Relaxed structures from a DFT study of these cases:
- MoCl5 adsorbed on a full inhibitor layer of acetic acid (bound by AcOH + OH* → C2H3O2* + H2O; 6.7 per nm²) on amorphous HfO2 with 6.7 OH per nm²
- the reaction MoCl5 → MoCl4* + Cl* at a full inhibitor layer of acetic acid (bound by AcOH + OH* → C2H3O2* + H2O; 6.7 per nm²) on amorphous HfO2 with 6.7 OH per nm²
- MoCl5 adsorbed on a full inhibitor layer of acetic acid (bound by AcOH + OH* → C2H3O2* + H2O; 6.7 per nm²), less one molecule per cell, on amorphous HfO2 with 6.7 OH per nm²
- the reaction O-H* + MoCl5 → O-MoCl4* + HCl at a full inhibitor layer of acetic acid (bound by AcOH + OH* → C2H3O2* + H2O; 6.7 per nm²), less one molecule per cell, on amorphous HfO2 with 6.7 OH per nm²
- the reaction MoCl5 → MoCl4* + Cl* at a full inhibitor layer of acetic acid (bound by AcOH + OH* → C2H3O2* + H2O; 6.7 per nm²), less one molecule per cell, on amorphous HfO2 with 6.7 OH per nm²

They can include metastable forms and reference structures, such as a clean host or a free molecule. Learned potentials proposed many of the starting structures, and made any amorphous part.

A slab (C16Cl5H30Hf28MoO71, net moment 1 μB), relaxed in r2SCAN+rVV10 with the first 49 atoms held:
151
Lattice="11.0452 0 0 -0.3012 10.8186 0 0 0 30" pbc="T T F"
H 3.936 6.808 6
O 4.147 7.473 6.655
H 0.503 1.544 7.021
H 2.618 3.776 7.005
O 1.034 0.885 7.479
O 1.971 3.436 7.627
H 6.892 8.544 7.691
O 1.544 9.102 7.87
O 9.528 8.735 8.066
Hf 3.057 7.979 8.209
H 4.377 10.627 8.22
O 2.018 6.307 8.3
O 4.565 9.685 8.312
O 6.901 8.257 8.61
Hf -0.088 9.996 8.559
O 10.165 4.413 8.75
Hf 2.333 1.742 8.914
O 4.261 1.958 8.916
Hf 1.026 4.792 8.981
H 6.879 6.044 8.958
O 9.872 0.572 9.287
O 6.962 5.309 9.578
O 7.571 2.533 9.751
Hf 8.725 8.243 9.782
O 1.72 0.124 9.932
Hf 5.617 9.168 10.042
O 1.548 3.061 10.13
Hf 8.717 4.309 10.109
O 3.958 7.954 10.117
Hf 5.618 2.347 10.356
O 9.403 6.454 10.389
O 10.53 9.066 10.431
O 5.564 0.263 10.567
Hf 8.797 1.012 10.78
O 7.66 9.826 10.836
O 0.983 5.385 10.872
O 5.046 4.194 10.951
O 6.887 7.56 10.973
O 9.74 2.813 11.216
Hf 6.206 5.764 11.69
O 1.466 8.172 11.661
Hf 0.733 10.249 11.7
Hf -0.152 6.857 11.828
Hf 0.517 3.438 11.92
O 7.726 4.499 11.956
O 4.279 2.079 12.061
O 6.846 1.814 12.203
Hf 3.387 7.977 12.179
O 5.192 9.052 12.168
O 9.963 0.153 12.21
O 0.988 1.48 12.328
O 4.177 6.11 12.333
O 10.294 5.022 12.572
O 2.808 10.172 12.556
Hf 5.185 0.303 12.67
Hf 4.024 4.002 12.703
O 9.399 8.086 12.789
Hf 7.4 8.682 12.772
O 2.127 3.854 13.297
O 6.777 6.819 13.46
O 6.677 10.449 13.517
Hf 7.378 3.125 13.664
O 5.637 4.113 13.742
O 0.41 9.864 13.696
Hf 10.675 1.022 13.917
O 0.444 6.823 13.895
O 10.903 3.081 14.165
O 3.033 8.134 14.222
O 8.747 1.686 14.254
O 4.285 0.461 14.542
Hf 10.255 5.092 14.538
Hf 2.223 10.062 14.644
O 8.268 4.644 14.796
Hf 10.153 8.599 14.892
O 7.931 8.712 14.871
O 1.486 1.112 15.043
Hf 1.715 3.104 15.198
Hf 7.887 0.091 15.251
O 6.503 1.826 15.308
O 3.524 5.575 15.301
O 9.595 10.543 15.284
Hf 7.444 6.664 15.378
O 9.452 6.73 15.402
Hf 1.908 6.83 15.355
O 0.893 4.956 15.68
O 1.047 8.634 15.806
O 3.648 2.979 15.929
O 5.664 7.747 16.062
O 5.734 9.973 16.129
Hf 4.856 1.332 16.287
O 6.256 5.177 16.538
C 5.479 8.836 16.66
O 3.014 10.469 16.681
Hf 3.963 4.826 17.008
H 8.355 3.059 17.126
O 9.679 8.682 17.075
O 0.94 2.744 17.211
C 6.571 4.16 17.251
O 8.099 0.442 17.369
O 2.572 6.592 17.433
O 7.938 7.307 17.438
O 5.601 3.427 17.608
H 8.593 4.755 17.62
H 0.685 0.056 17.725
C 2.772 0.233 17.72
C 7.949 3.883 17.72
C 8.914 8.044 17.826
O 0.438 6.606 18.038
O 6.038 0.927 18.064
O 3.348 1.252 18.132
H 4.09 8.135 18.095
C 4.968 8.776 18.064
C 1.427 3.276 18.237
O 2.454 4.034 18.191
H 1.197 9.417 18.216
C 7.243 0.642 18.285
C 1.23 10.501 18.314
C 1.604 6.649 18.368
H 4.767 9.751 18.491
H 5.743 8.265 18.639
H 7.9 3.558 18.761
O 4.794 5.741 18.751
H 1.431 0.016 19.344
C 9.128 8.159 19.31
H -0.034 2.362 19.494
H 9.959 8.826 19.521
C 0.809 3.045 19.57
H 6.964 6.605 19.573
C 7.677 0.539 19.711
H 9.349 7.169 19.713
H 8.729 0.277 19.788
C 2.059 6.775 19.789
H 8.223 8.524 19.797
C 5.217 5.484 19.916
H 2.856 7.514 19.883
H 0.48 4.002 19.981
H 2.463 5.817 20.124
H 7.475 1.484 20.221
H 6.757 10.617 20.221
H 1.568 2.659 20.253
C 6.345 6.32 20.422
H 1.217 7.045 20.421
O 4.678 4.576 20.605
H 5.924 7.227 20.868
Cl 4.364 1.666 21.124
H 6.919 5.812 21.191
Cl 7.109 3.363 21.958
Mo 4.798 3.529 22.411
Cl 2.527 3.966 22.62
Cl 5.193 5.592 23.392
Cl 4.976 2.359 24.318

A slab (C16Cl5H30Hf28MoO71, net moment 1 μB), relaxed in r2SCAN+rVV10 with the first 49 atoms held:
151
Lattice="11.0452 0 0 -0.3012 10.8186 0 0 0 30" pbc="T T F"
H 3.936 6.808 6
O 4.147 7.473 6.655
H 0.503 1.544 7.021
H 2.618 3.776 7.005
O 1.034 0.885 7.479
O 1.971 3.436 7.627
H 6.892 8.544 7.691
O 1.544 9.102 7.87
O 9.528 8.735 8.066
Hf 3.057 7.979 8.209
H 4.377 10.627 8.22
O 2.018 6.307 8.3
O 4.565 9.685 8.312
O 6.901 8.257 8.61
Hf -0.088 9.996 8.559
O 10.165 4.413 8.75
Hf 2.333 1.742 8.914
O 4.261 1.958 8.916
Hf 1.026 4.792 8.981
H 6.879 6.044 8.958
O 9.872 0.572 9.287
O 6.962 5.309 9.578
O 7.571 2.533 9.751
Hf 8.725 8.243 9.782
O 1.72 0.124 9.932
Hf 5.617 9.168 10.042
O 1.548 3.061 10.13
Hf 8.717 4.309 10.109
O 3.958 7.954 10.117
Hf 5.618 2.347 10.356
O 9.403 6.454 10.389
O 10.53 9.066 10.431
O 5.564 0.263 10.567
Hf 8.797 1.012 10.78
O 7.66 9.826 10.836
O 0.983 5.385 10.872
O 5.046 4.194 10.951
O 6.887 7.56 10.973
O 9.74 2.813 11.216
Hf 6.206 5.764 11.69
O 1.466 8.172 11.661
Hf 0.733 10.249 11.7
Hf -0.152 6.857 11.828
Hf 0.517 3.438 11.92
O 7.726 4.499 11.956
O 4.279 2.079 12.061
O 6.846 1.814 12.203
Hf 3.387 7.977 12.179
O 5.192 9.052 12.168
O 9.96 0.157 12.21
O 0.988 1.479 12.326
O 4.177 6.109 12.334
O 10.294 5.021 12.568
O 2.811 10.171 12.558
Hf 5.178 0.302 12.673
Hf 4.027 4.003 12.702
O 9.397 8.088 12.785
Hf 7.397 8.683 12.772
O 2.135 3.845 13.297
O 6.77 6.819 13.456
O 6.673 10.451 13.518
Hf 7.378 3.122 13.659
O 0.409 9.87 13.692
O 5.635 4.106 13.751
Hf 10.674 1.025 13.918
O 0.442 6.822 13.896
O 10.907 3.08 14.161
O 3.026 8.127 14.223
O 8.745 1.69 14.266
Hf 10.258 5.09 14.532
O 4.284 0.467 14.551
Hf 2.221 10.064 14.649
O 8.264 4.648 14.783
Hf 10.15 8.602 14.89
O 7.922 8.708 14.868
O 1.482 1.113 15.048
Hf 1.732 3.103 15.198
Hf 7.88 0.084 15.255
O 6.502 1.816 15.318
O 3.525 5.574 15.323
O 9.588 10.542 15.277
Hf 7.444 6.659 15.372
O 9.449 6.731 15.382
Hf 1.897 6.833 15.369
O 0.903 4.939 15.66
O 1.049 8.658 15.795
O 3.653 2.986 15.962
O 5.663 7.73 16.089
O 5.73 9.956 16.14
Hf 4.857 1.331 16.304
O 6.265 5.175 16.565
C 5.492 8.824 16.688
O 3.017 10.486 16.694
H 8.357 3.068 16.834
Hf 3.986 4.854 17.034
O 9.656 8.687 17.062
O 0.978 2.754 17.234
C 6.586 4.124 17.227
O 8.105 0.417 17.378
O 2.586 6.618 17.436
O 7.954 7.266 17.426
O 5.615 3.413 17.614
C 7.987 3.781 17.575
H 8.625 4.665 17.571
O 0.403 6.643 17.713
H 0.704 0.088 17.806
C 2.791 0.218 17.759
C 8.919 8.018 17.814
O 6.051 0.931 18.075
C 5.033 8.776 18.109
O 3.375 1.225 18.193
O 2.491 4.041 18.229
C 1.506 6.657 18.232
H 4.218 8.064 18.22
H 1.193 9.4 18.176
C 7.257 0.648 18.294
C 1.473 3.272 18.262
C 1.252 10.473 18.346
H 4.764 9.744 18.511
H 8.006 3.297 18.55
H 5.878 8.382 18.685
O 4.734 5.69 18.849
C 9.144 8.102 19.294
H 7.301 5.866 19.362
H 1.187 10.732 19.401
H 0.06 2.288 19.527
H 9.945 8.8 19.524
C 0.86 3.02 19.599
C 7.696 0.575 19.721
C 1.741 6.762 19.693
H 9.414 7.111 19.663
H 8.772 0.448 19.802
H 8.228 8.394 19.807
C 5.286 6.025 19.932
H 2.296 7.678 19.914
H 0.467 3.963 19.987
H 2.369 5.943 20.038
H 6.658 4.459 20.232
C 6.676 5.551 20.202
H 0.796 6.774 20.229
H 6.89 10.551 20.204
H 7.361 1.464 20.257
H 1.632 2.683 20.291
O 4.667 6.758 20.753
H 7.072 5.941 21.134
Cl 3.795 9.542 21.317
Cl 6.795 8.531 21.999
Mo 4.645 7.759 22.575
Cl 2.504 6.961 22.883
Cl 5.591 5.835 23.437
Cl 4.684 8.819 24.55

A slab (C16H30Hf28O71), relaxed in r2SCAN+rVV10 with the first 49 atoms held:
145
Lattice="11.0452 0 0 -0.3012 10.8186 0 0 0 30" pbc="T T F"
H 3.936 6.808 6
O 4.147 7.473 6.655
H 0.503 1.544 7.021
H 2.618 3.776 7.005
O 1.034 0.885 7.479
O 1.971 3.436 7.627
H 6.892 8.544 7.691
O 1.544 9.102 7.87
O 9.528 8.735 8.066
Hf 3.057 7.979 8.209
H 4.377 10.627 8.22
O 2.018 6.307 8.3
O 4.565 9.685 8.312
O 6.901 8.257 8.61
Hf -0.088 9.996 8.559
O 10.165 4.413 8.75
Hf 2.333 1.742 8.914
O 4.261 1.958 8.916
Hf 1.026 4.792 8.981
H 6.879 6.044 8.958
O 9.872 0.572 9.287
O 6.962 5.309 9.578
O 7.571 2.533 9.751
Hf 8.725 8.243 9.782
O 1.72 0.124 9.932
Hf 5.617 9.168 10.042
O 1.548 3.061 10.13
Hf 8.717 4.309 10.109
O 3.958 7.954 10.117
Hf 5.618 2.347 10.356
O 9.403 6.454 10.389
O 10.53 9.066 10.431
O 5.564 0.263 10.567
Hf 8.797 1.012 10.78
O 7.66 9.826 10.836
O 0.983 5.385 10.872
O 5.046 4.194 10.951
O 6.887 7.56 10.973
O 9.74 2.813 11.216
Hf 6.206 5.764 11.69
O 1.466 8.172 11.661
Hf 0.733 10.249 11.7
Hf -0.152 6.857 11.828
Hf 0.517 3.438 11.92
O 7.726 4.499 11.956
O 4.279 2.079 12.061
O 6.846 1.814 12.203
Hf 3.387 7.977 12.179
O 5.192 9.052 12.168
O 9.962 0.153 12.21
O 0.988 1.48 12.327
O 4.175 6.109 12.336
O 10.295 5.021 12.568
O 2.807 10.176 12.557
Hf 5.182 0.302 12.672
Hf 4.024 4 12.701
O 9.399 8.084 12.788
Hf 7.401 8.684 12.77
O 2.129 3.857 13.306
O 6.777 6.819 13.453
O 6.676 10.45 13.519
Hf 7.377 3.124 13.663
O 5.633 4.109 13.745
O 0.41 9.863 13.696
Hf 10.674 1.023 13.918
O 0.444 6.823 13.894
O 10.901 3.082 14.161
O 3.029 8.141 14.22
O 8.747 1.686 14.257
O 4.286 0.46 14.548
Hf 10.255 5.094 14.534
Hf 2.221 10.064 14.647
O 8.269 4.643 14.787
Hf 10.153 8.598 14.895
O 7.934 8.716 14.866
O 1.48 1.112 15.043
Hf 1.71 3.105 15.204
Hf 7.886 0.09 15.252
O 6.503 1.819 15.306
O 3.534 5.6 15.349
O 9.597 10.544 15.291
Hf 7.44 6.665 15.37
O 9.45 6.729 15.404
Hf 1.914 6.827 15.356
O 0.887 4.958 15.682
O 1.042 8.632 15.812
O 3.628 2.961 15.949
O 5.662 7.766 16.022
O 5.745 9.987 16.15
Hf 4.858 1.338 16.293
O 6.261 5.191 16.52
C 5.482 8.836 16.65
O 3.009 10.494 16.688
H 8.377 3.083 17.064
Hf 3.954 4.82 17.056
O 9.663 8.683 17.085
O 0.889 2.73 17.211
C 6.579 4.167 17.212
O 8.11 0.476 17.38
O 2.484 6.612 17.444
O 7.909 7.315 17.423
O 5.619 3.416 17.553
H 8.599 4.772 17.589
H 0.681 0.044 17.684
C 2.768 0.235 17.741
C 7.963 3.892 17.673
C 8.867 8.065 17.82
H 4.015 8.192 18.028
C 4.956 8.742 18.046
O 6.042 0.938 18.085
O 3.351 1.232 18.191
C 1.369 3.293 18.223
O 2.39 4.048 18.173
O 0.374 6.543 18.151
H 1.185 9.412 18.204
C 7.26 0.708 18.29
C 1.211 10.496 18.299
C 1.555 6.645 18.408
H 4.837 9.71 18.521
H 5.656 8.109 18.596
H 7.919 3.548 18.707
O 4.766 5.727 18.734
H 1.379 0.012 19.326
C 9.021 8.211 19.31
H -0.025 2.335 19.529
H 9.746 8.988 19.545
C 0.73 3.116 19.56
C 7.717 0.706 19.719
H 9.379 7.26 19.707
H 8.802 0.674 19.788
H 0.265 4.066 19.837
C 2.075 6.806 19.807
H 2.877 7.542 19.849
H 8.058 8.431 19.772
C 5.08 5.262 19.925
H 6.936 6.321 20.017
H 2.497 5.852 20.135
H 7.306 1.575 20.234
H 6.999 10.644 20.213
H 1.503 2.896 20.298
O 4.621 4.243 20.407
H 1.258 7.088 20.468
C 6.07 6.137 20.656
H 5.612 7.11 20.856
H 6.372 5.68 21.596

A slab (C16Cl5H30Hf28MoO71, net moment 1 μB), relaxed in r2SCAN+rVV10 with the first 49 atoms held:
151
Lattice="11.0452 0 0 -0.3012 10.8186 0 0 0 30" pbc="T T F"
H 3.936 6.808 6
O 4.147 7.473 6.655
H 0.503 1.544 7.021
H 2.618 3.776 7.005
O 1.034 0.885 7.479
O 1.971 3.436 7.627
H 6.892 8.544 7.691
O 1.544 9.102 7.87
O 9.528 8.735 8.066
Hf 3.057 7.979 8.209
H 4.377 10.627 8.22
O 2.018 6.307 8.3
O 4.565 9.685 8.312
O 6.901 8.257 8.61
Hf -0.088 9.996 8.559
O 10.165 4.413 8.75
Hf 2.333 1.742 8.914
O 4.261 1.958 8.916
Hf 1.026 4.792 8.981
H 6.879 6.044 8.958
O 9.872 0.572 9.287
O 6.962 5.309 9.578
O 7.571 2.533 9.751
Hf 8.725 8.243 9.782
O 1.72 0.124 9.932
Hf 5.617 9.168 10.042
O 1.548 3.061 10.13
Hf 8.717 4.309 10.109
O 3.958 7.954 10.117
Hf 5.618 2.347 10.356
O 9.403 6.454 10.389
O 10.53 9.066 10.431
O 5.564 0.263 10.567
Hf 8.797 1.012 10.78
O 7.66 9.826 10.836
O 0.983 5.385 10.872
O 5.046 4.194 10.951
O 6.887 7.56 10.973
O 9.74 2.813 11.216
Hf 6.206 5.764 11.69
O 1.466 8.172 11.661
Hf 0.733 10.249 11.7
Hf -0.152 6.857 11.828
Hf 0.517 3.438 11.92
O 7.726 4.499 11.956
O 4.279 2.079 12.061
O 6.846 1.814 12.203
Hf 3.387 7.977 12.179
O 5.192 9.052 12.168
O 9.954 0.167 12.226
O 0.981 1.477 12.303
O 4.185 6.106 12.346
O 10.286 5.023 12.547
O 2.815 10.163 12.58
Hf 5.171 0.296 12.678
Hf 4.02 4.008 12.697
O 9.405 8.089 12.784
Hf 7.401 8.688 12.764
O 2.127 3.819 13.267
O 6.776 6.824 13.443
O 6.679 10.455 13.507
Hf 7.378 3.116 13.642
O 0.415 9.892 13.692
O 5.615 4.071 13.773
Hf 10.717 1.06 13.928
O 0.44 6.826 13.904
O 10.939 3.112 14.177
O 3.019 8.065 14.238
O 8.767 1.71 14.273
Hf 10.222 5.095 14.51
O 4.301 0.381 14.599
O 8.235 4.673 14.746
Hf 2.202 10.087 14.676
Hf 10.151 8.606 14.875
O 7.947 8.732 14.851
O 1.542 1.186 14.995
Hf 7.92 0.076 15.231
Hf 1.791 3.228 15.233
O 6.505 1.786 15.254
O 3.269 5.158 15.338
O 9.628 10.559 15.29
Hf 7.441 6.643 15.363
O 9.446 6.737 15.394
Hf 1.874 6.809 15.416
O 0.78 4.989 15.719
O 1.063 8.692 15.771
O 5.652 7.741 15.959
O 5.737 9.95 16.132
O 3.614 2.767 16.24
Hf 4.956 1.25 16.302
O 6.285 5.182 16.565
C 5.557 8.784 16.647
H 8.44 3.078 16.685
O 2.9 10.676 16.874
Hf 4.051 4.673 17.094
O 9.673 8.66 17.073
H 0.619 0.216 17.158
O 0.889 2.84 17.22
C 6.678 4.123 17.19
O 8.075 0.462 17.348
O 3.076 6.763 17.329
O 7.897 7.323 17.371
O 5.736 3.326 17.5
C 8.089 3.773 17.451
H 8.705 4.668 17.457
O 0.926 6.901 17.628
C 8.882 8.014 17.797
C 2.553 0.024 17.984
H 0.596 9.537 17.992
C 0.795 10.61 18.041
O 6.022 0.849 18.125
C 1.16 3.696 18.096
C 2.048 6.897 18.146
C 5.271 8.694 18.106
O 2.315 4.249 18.174
C 7.263 0.686 18.296
H 8.139 3.296 18.425
H 4.999 7.683 18.384
H 4.518 9.415 18.415
H 10.67 5.021 18.492
H 6.191 8.968 18.629
H 0.677 0.214 18.949
O 4.717 5.401 18.931
O 3.211 0.39 18.994
C 0.102 4.189 19.019
H 10.409 3.417 19.214
C 9.107 8.037 19.281
O 6.87 5.122 19.433
H 9.955 7.378 19.489
C 2.277 7.043 19.601
H 9.394 9.037 19.607
C 7.805 0.753 19.687
H 8.883 0.899 19.672
C 5.734 5.451 19.75
H 8.238 7.667 19.822
H 2.955 7.877 19.795
H 0.523 4.571 19.944
H 2.774 6.143 19.961
H 1.336 7.207 20.116
H 7.298 1.538 20.248
H 7.278 10.631 20.196
Cl 4.608 2.449 20.568
Cl 1.387 2.109 20.907
H 5.107 7.024 21.046
Mo 3.228 0.7 21.102
C 5.415 5.978 21.122
Cl 4.691 10.009 21.212
Cl 1.396 9.793 21.265
H 4.578 5.424 21.55
H 6.283 5.901 21.772
Cl 3.322 1.026 23.339

A slab (C14Cl5H28Hf28MoO70, net moment 1 μB), relaxed in r2SCAN+rVV10 with the first 49 atoms held:
146
Lattice="11.0452 0 0 -0.3012 10.8186 0 0 0 32.5" pbc="T T F"
H 3.936 6.808 6
O 4.147 7.473 6.655
H 0.503 1.544 7.021
H 2.618 3.776 7.005
O 1.034 0.885 7.479
O 1.971 3.436 7.627
H 6.892 8.544 7.691
O 1.544 9.102 7.869
O 9.528 8.735 8.066
Hf 3.057 7.979 8.209
H 4.377 10.627 8.22
O 2.018 6.307 8.3
O 4.565 9.685 8.312
O 6.901 8.257 8.61
Hf -0.088 9.996 8.559
O 10.165 4.413 8.75
Hf 2.333 1.742 8.914
O 4.261 1.958 8.916
Hf 1.026 4.792 8.981
H 6.879 6.044 8.958
O 9.872 0.572 9.287
O 6.962 5.309 9.578
O 7.571 2.533 9.751
Hf 8.725 8.243 9.782
O 1.72 0.124 9.932
Hf 5.617 9.168 10.042
O 1.548 3.061 10.13
Hf 8.717 4.309 10.109
O 3.958 7.954 10.117
Hf 5.618 2.347 10.356
O 9.403 6.454 10.389
O 10.53 9.066 10.431
O 5.564 0.263 10.567
Hf 8.797 1.012 10.78
O 7.66 9.826 10.836
O 0.983 5.385 10.872
O 5.046 4.194 10.951
O 6.887 7.56 10.973
O 9.74 2.813 11.216
Hf 6.206 5.764 11.69
O 1.466 8.172 11.661
Hf 0.733 10.249 11.7
Hf -0.152 6.857 11.828
Hf 0.517 3.438 11.92
O 7.726 4.499 11.956
O 4.279 2.079 12.061
O 6.846 1.814 12.203
Hf 3.387 7.977 12.179
O 5.192 9.052 12.168
O 10.004 0.179 12.207
O 0.973 1.459 12.307
O 4.191 6.112 12.332
O 10.29 5.02 12.567
O 2.817 10.168 12.562
Hf 5.179 0.305 12.684
Hf 4.025 4.017 12.718
O 9.41 8.108 12.779
Hf 7.392 8.688 12.775
O 2.114 3.768 13.204
O 6.793 6.82 13.45
O 6.684 10.458 13.516
Hf 7.395 3.114 13.655
O 5.655 4.09 13.745
O 0.426 9.892 13.693
O 0.463 6.813 13.893
Hf 10.737 1.044 13.965
O 8.78 1.684 14.228
O 10.949 3.094 14.174
O 3.034 8.084 14.232
Hf 10.233 5.074 14.538
O 4.343 0.394 14.579
Hf 2.249 10.068 14.648
O 8.27 4.61 14.834
Hf 10.16 8.613 14.867
O 7.951 8.744 14.859
O 1.564 1.17 15.006
O 3.272 5.235 15.069
Hf 7.924 0.105 15.242
Hf 1.806 3.221 15.187
O 9.636 10.557 15.301
O 6.541 1.811 15.358
Hf 7.447 6.662 15.373
O 9.458 6.738 15.363
Hf 1.866 6.814 15.388
O 0.809 4.972 15.727
O 3.751 2.856 15.848
O 1.057 8.67 15.76
O 5.667 7.782 15.976
O 5.774 9.981 16.187
O 6.212 5.219 16.338
Hf 4.936 1.251 16.368
H 6.76 4.42 16.371
Hf 4.238 4.739 16.719
C 5.605 8.811 16.684
O 3.026 10.433 16.72
O 9.738 8.635 17.066
O 1.068 2.745 17.212
O 8.2 0.44 17.347
O 3.288 6.652 17.276
O 7.949 7.317 17.397
H 0.686 0.176 17.648
O 1.151 6.848 17.656
C 2.773 0.185 17.756
O 5.324 3.14 17.767
C 8.972 7.969 17.794
O 2.587 4.166 17.976
C 2.288 6.786 18.126
H 1.044 9.449 18.1
O 6.164 0.811 18.181
O 3.399 1.141 18.249
C 1.609 3.366 18.155
C 5.375 8.678 18.16
C 7.393 0.59 18.312
C 1.163 10.52 18.257
H 5.185 7.644 18.423
H 4.573 9.337 18.491
H 6.285 9.006 18.664
C 5.247 3.722 18.923
O 4.984 4.945 18.92
C 9.294 7.9 19.259
H 1.026 10.817 19.295
H 9.823 6.958 19.419
H 0.303 2.477 19.596
C 1.105 3.208 19.551
C 2.577 6.921 19.579
H 9.951 8.716 19.551
C 7.972 0.504 19.694
H 8.451 10.565 19.724
Cl 8.708 4.323 19.807
H 3.006 7.911 19.756
H 8.443 1.465 19.923
H 0.731 4.173 19.9
H 3.319 6.184 19.882
H 8.389 7.877 19.864
H 4.817 2.017 20.087
H 1.656 6.825 20.149
H 1.933 2.916 20.198
C 5.392 2.937 20.175
H 6.437 2.658 20.301
H 7.203 0.307 20.437
H 5.072 3.536 21.025
Cl 6.681 6.192 21.53
Cl 10.545 5.821 22
Mo 8.464 4.961 22.057
Cl 8.271 2.798 22.629
Cl 8.301 5.562 24.283

A slab (C14Cl5H28Hf28MoO70, net moment 1.2 μB), relaxed in r2SCAN+rVV10 with the first 49 atoms held:
146
Lattice="11.0452 0 0 -0.3012 10.8186 0 0 0 32.5" pbc="T T F"
H 3.936 6.808 6
O 4.147 7.473 6.655
H 0.503 1.544 7.021
H 2.618 3.776 7.005
O 1.034 0.885 7.479
O 1.971 3.436 7.627
H 6.892 8.544 7.691
O 1.544 9.102 7.869
O 9.528 8.735 8.066
Hf 3.057 7.979 8.209
H 4.377 10.627 8.22
O 2.018 6.307 8.3
O 4.565 9.685 8.312
O 6.901 8.257 8.61
Hf -0.088 9.996 8.559
O 10.165 4.413 8.75
Hf 2.333 1.742 8.914
O 4.261 1.958 8.916
Hf 1.026 4.792 8.981
H 6.879 6.044 8.958
O 9.872 0.572 9.287
O 6.962 5.309 9.578
O 7.571 2.533 9.751
Hf 8.725 8.243 9.782
O 1.72 0.124 9.932
Hf 5.617 9.168 10.042
O 1.548 3.061 10.13
Hf 8.717 4.309 10.109
O 3.958 7.954 10.117
Hf 5.618 2.347 10.356
O 9.403 6.454 10.389
O 10.53 9.066 10.431
O 5.564 0.263 10.567
Hf 8.797 1.012 10.78
O 7.66 9.826 10.836
O 0.983 5.385 10.872
O 5.046 4.194 10.951
O 6.887 7.56 10.973
O 9.74 2.813 11.216
Hf 6.206 5.764 11.69
O 1.466 8.172 11.661
Hf 0.733 10.249 11.7
Hf -0.152 6.857 11.828
Hf 0.517 3.438 11.92
O 7.726 4.499 11.956
O 4.279 2.079 12.061
O 6.846 1.814 12.203
Hf 3.387 7.977 12.179
O 5.192 9.052 12.168
O 9.99 0.189 12.213
O 0.999 1.492 12.331
O 4.17 6.111 12.334
O 2.796 10.155 12.545
O 10.298 5.011 12.569
Hf 5.206 0.305 12.664
Hf 4.009 4 12.669
O 9.395 8.101 12.782
Hf 7.389 8.683 12.781
O 2.132 3.882 13.325
O 6.755 6.828 13.464
O 6.687 10.459 13.509
Hf 7.341 3.111 13.7
O 5.601 4.133 13.725
O 0.4 9.901 13.689
O 0.427 6.815 13.897
Hf 10.73 1.056 13.954
O 8.778 1.707 14.228
O -0.079 3.1 14.23
O 3.005 8.089 14.235
O 4.296 0.364 14.524
Hf 10.219 5.076 14.54
Hf 2.209 10.041 14.627
O 8.25 4.627 14.79
Hf 10.114 8.603 14.865
O 7.924 8.748 14.871
O 1.568 1.186 15.047
Hf 7.927 0.123 15.23
O 6.468 1.81 15.235
Hf 1.788 3.214 15.274
O 9.628 10.562 15.307
Hf 7.4 6.611 15.384
O 9.413 6.731 15.369
Hf 1.84 6.835 15.395
O 3.328 5.443 15.5
O 0.786 5.001 15.767
O 0.982 8.666 15.757
O 3.794 2.883 16.06
O 5.66 7.86 16.075
O 5.806 10.068 16.217
Hf 4.884 1.186 16.262
O 6.211 5.183 16.422
O 3.025 10.342 16.671
C 5.674 8.897 16.756
H 6.861 4.636 16.969
Hf 4.314 4.691 17.001
O 9.68 8.608 17.111
O 8.175 0.67 17.297
O 1.14 2.808 17.287
O 7.911 7.251 17.408
H 0.703 0.134 17.525
O 1.888 7.016 17.577
C 2.784 0.116 17.708
C 8.91 7.927 17.822
O 6.156 1.299 18.013
H 1.028 9.426 18.081
O 3.447 1.047 18.198
C 7.384 1.066 18.199
O 3.934 6.398 18.185
C 5.574 8.885 18.249
C 1.151 10.502 18.187
C 1.564 3.434 18.296
O 2.615 4.135 18.294
O 7.606 4.057 18.27
C 2.785 6.879 18.443
H 5.529 7.877 18.638
H 6.449 9.405 18.645
H 4.705 9.467 18.564
O 5.422 3.995 18.697
C 6.653 4.141 19.059
H 1.289 0.03 19.204
H 10.776 3.662 19.324
C 9.18 7.871 19.304
H 8.788 1.906 19.539
H 9.724 6.943 19.503
C 7.95 1.21 19.578
C 0.751 3.344 19.552
H 9.794 8.711 19.62
C 2.517 7.311 19.848
H 8.343 0.243 19.902
H 0.703 2.302 19.873
H 8.248 7.829 19.869
H 1.482 7.615 19.979
H 3.173 8.147 20.103
H 7.203 1.554 20.287
H 1.172 3.956 20.345
C 6.883 4.468 20.509
H 2.772 6.492 20.523
H 7.945 4.517 20.733
H 6.416 5.433 20.721
Cl 3.926 2.5 20.897
H 6.398 3.733 21.154
Cl 5.112 9.883 21.565
Cl 2.011 10.552 21.755
Mo 4.265 0.864 22.307
Cl 6.277 1.712 23.086
Cl 3.48 1.019 24.407
